Relaxed structures: Im-3m Ta(110) on R-3m RbDyS2(10-14)

9 cells of Ta(110) on 2 of RbDyS2(10-14), with [1-12] along [1-210]; the film is strained by +4.3% and +0.2% in the plane and −2.3% along its normal. The learned potential PET-MAD placed the film on the substrate, for up to three pairs of terminations. DFT then relaxed up to 6 Å on each side of the interface, with the rest of the substrate held and the rest of the film rigid, and the same atoms of each slab alone.

The interface (Dy14Rb14S28Ta45), relaxed in r2SCAN+rVV10:
101
Lattice="8.0826 0 0 0 8.926 0 0 0 43.2" pbc="T T F"
Rb 0.006 6.785 6.623
Rb 4.047 6.785 6.623
S 2.022 0.534 6.666
S 6.064 0.534 6.666
Dy -0.001 2.259 7.102
Dy 4.041 2.259 7.102
S 2.022 4.17 7.091
S 6.063 4.17 7.091
S 0 2.357 9.742
S 4.042 2.357 9.742
Rb 2.023 8.653 9.843
Rb 6.064 8.653 9.843
Dy 2.02 4.267 9.85
Dy 6.061 4.267 9.85
S 0 6.104 10.064
S 4.041 6.104 10.064
S 2.021 4.206 12.632
S 6.062 4.206 12.632
Rb 0 1.607 12.857
Rb 4.041 1.607 12.857
Dy 0 6.07 12.857
Dy 4.041 6.07 12.857
S 2.021 7.934 13.083
S 6.062 7.934 13.083
S 0 6.036 15.616
S 4.041 6.036 15.616
Rb 2.021 3.437 15.841
Rb 6.062 3.437 15.841
Dy 2.021 7.9 15.841
Dy 6.062 7.9 15.841
S 0 0.838 16.066
S 4.041 0.838 16.066
S 2.021 7.865 18.599
S 6.062 7.865 18.599
Dy 0 0.804 18.824
Dy 4.041 0.804 18.824
Rb 0 5.267 18.824
Rb 4.041 5.267 18.824
S 2.021 2.668 19.05
S 6.062 2.668 19.05
S 0.043 0.783 21.541
S 3.989 0.777 21.578
Dy 2.015 2.669 21.663
Dy 6.063 2.62 21.868
Rb 2.038 7.055 21.851
Rb 6.027 7.102 21.883
S 0.011 4.501 22.078
S 4.012 4.467 22.139
Rb 0.066 8.756 24.483
S 6.135 2.329 24.561
Rb 3.864 0.045 24.658
Dy 4.211 4.291 24.918
Dy 7.965 4.294 24.851
S 1.995 6.056 25.555
S 5.822 6.425 25.591
S 2.062 2.65 25.691
Ta 6.371 2.195 27.252
Ta 1.193 4.36 27.502
Ta 3.818 6.223 27.466
Ta 0.995 1.298 27.605
Ta 6.531 5.024 27.611
Ta 1.105 7.331 27.589
Ta 6.451 8.135 27.566
Ta 3.8 3.207 27.675
Ta 3.776 0.226 27.827
Ta 7.822 3.221 29.742
Ta 7.783 0.253 29.826
Ta 5.16 1.264 29.827
Ta 2.427 2.226 29.818
Ta 5.144 4.222 29.841
Ta 2.445 5.221 29.779
Ta 7.819 6.212 29.79
Ta 5.13 7.177 29.788
Ta 2.401 8.169 29.844
Ta 3.779 0.25 32.074
Ta 1.085 1.242 32.074
Ta 6.473 2.234 32.074
Ta 3.779 3.226 32.074
Ta 1.085 4.217 32.074
Ta 6.473 5.209 32.074
Ta 3.779 6.201 32.074
Ta 1.085 7.193 32.074
Ta 6.473 8.184 32.074
Ta 7.821 0.25 34.394
Ta 5.127 1.242 34.394
Ta 2.432 2.234 34.394
Ta 7.821 3.225 34.394
Ta 5.127 4.217 34.394
Ta 2.432 5.209 34.394
Ta 7.821 6.201 34.394
Ta 5.127 7.192 34.394
Ta 2.432 8.184 34.394
Ta 3.78 0.246 36.541
Ta 1.086 1.238 36.541
Ta 6.474 2.23 36.541
Ta 3.78 3.221 36.541
Ta 1.086 4.213 36.541
Ta 6.474 5.205 36.541
Ta 3.78 6.197 36.541
Ta 1.086 7.189 36.541
Ta 6.474 8.18 36.541

The strained slab of Im-3m Ta(110) alone (Ta45), relaxed in r2SCAN+rVV10:
45
Lattice="8.0826 0 0 0 8.926 0 0 0 22.4" pbc="T T F"
Ta 3.775 0.261 6.739
Ta 1.08 1.251 6.74
Ta 6.467 2.242 6.74
Ta 3.773 3.233 6.739
Ta 1.08 4.226 6.739
Ta 6.469 5.219 6.74
Ta 3.774 6.209 6.74
Ta 1.079 7.201 6.739
Ta 6.468 8.193 6.739
Ta 7.815 0.259 8.922
Ta 5.121 1.251 8.923
Ta 2.427 2.243 8.923
Ta 7.815 3.234 8.922
Ta 5.121 4.226 8.922
Ta 2.427 5.218 8.923
Ta 7.815 6.21 8.923
Ta 5.121 7.201 8.922
Ta 2.427 8.193 8.922
Ta 3.774 0.259 11.201
Ta 1.08 1.251 11.201
Ta 6.468 2.243 11.201
Ta 3.774 3.234 11.201
Ta 1.08 4.226 11.201
Ta 6.468 5.218 11.201
Ta 3.774 6.21 11.201
Ta 1.08 7.201 11.201
Ta 6.468 8.193 11.201
Ta 7.815 0.259 13.521
Ta 5.121 1.251 13.521
Ta 2.427 2.242 13.521
Ta 7.815 3.234 13.521
Ta 5.121 4.226 13.521
Ta 2.427 5.218 13.521
Ta 7.815 6.209 13.521
Ta 5.121 7.201 13.521
Ta 2.427 8.193 13.521
Ta 3.775 0.255 15.668
Ta 1.081 1.246 15.668
Ta 6.469 2.238 15.668
Ta 3.775 3.23 15.668
Ta 1.081 4.222 15.668
Ta 6.469 5.214 15.668
Ta 3.775 6.205 15.668
Ta 1.081 7.197 15.668
Ta 6.469 8.189 15.668
